Relaxed crystal structures

Pr2HgSi2 (P4/mbm), relaxed in r2SCAN:
{"group": "P4/mbm", "cell": {"a": 7.422, "c": 4.376}, "sites": [["Pr", "4g", 0.1807, 0.6807, 0], ["Hg", "2b", 0, 0, 0.5], ["Si", "4h", 0.3877, 0.8877, 0.5]]}

Pr2NdSi2 (P4/mbm), relaxed in r2SCAN:
{"group": "P4/mbm", "cell": {"a": 7.814, "c": 4.417}, "sites": [["Pr", "4g", 0.1771, 0.6771, 0], ["Nd", "2b", 0, 0, 0.5], ["Si", "4h", 0.3896, 0.8896, 0.5]]}

Pr2MgSi2 (P4/mbm), relaxed in r2SCAN:
{"group": "P4/mbm", "cell": {"a": 7.44, "c": 4.417}, "sites": [["Pr", "4g", 0.1804, 0.6804, 0], ["Mg", "2b", 0, 0, 0.5], ["Si", "4h", 0.3863, 0.8863, 0.5]]}

Pr2ScSi2 (P4/mbm), relaxed in r2SCAN:
{"group": "P4/mbm", "cell": {"a": 7.426, "c": 4.474}, "sites": [["Pr", "4g", 0.1776, 0.6776, 0], ["Sc", "2b", 0, 0, 0.5], ["Si", "4h", 0.3827, 0.8827, 0.5]]}

Pr2ErSi2 (P4/mbm), relaxed in r2SCAN:
{"group": "P4/mbm", "cell": {"a": 7.595, "c": 4.468}, "sites": [["Pr", "4g", 0.1775, 0.6775, 0], ["Er", "2b", 0, 0, 0.5], ["Si", "4h", 0.3861, 0.8861, 0.5]]}

Pr2CdSi2 (P4/mbm), relaxed in r2SCAN:
{"group": "P4/mbm", "cell": {"a": 7.423, "c": 4.396}, "sites": [["Pr", "4g", 0.1805, 0.6805, 0], ["Cd", "2b", 0, 0, 0.5], ["Si", "4h", 0.387, 0.887, 0.5]]}
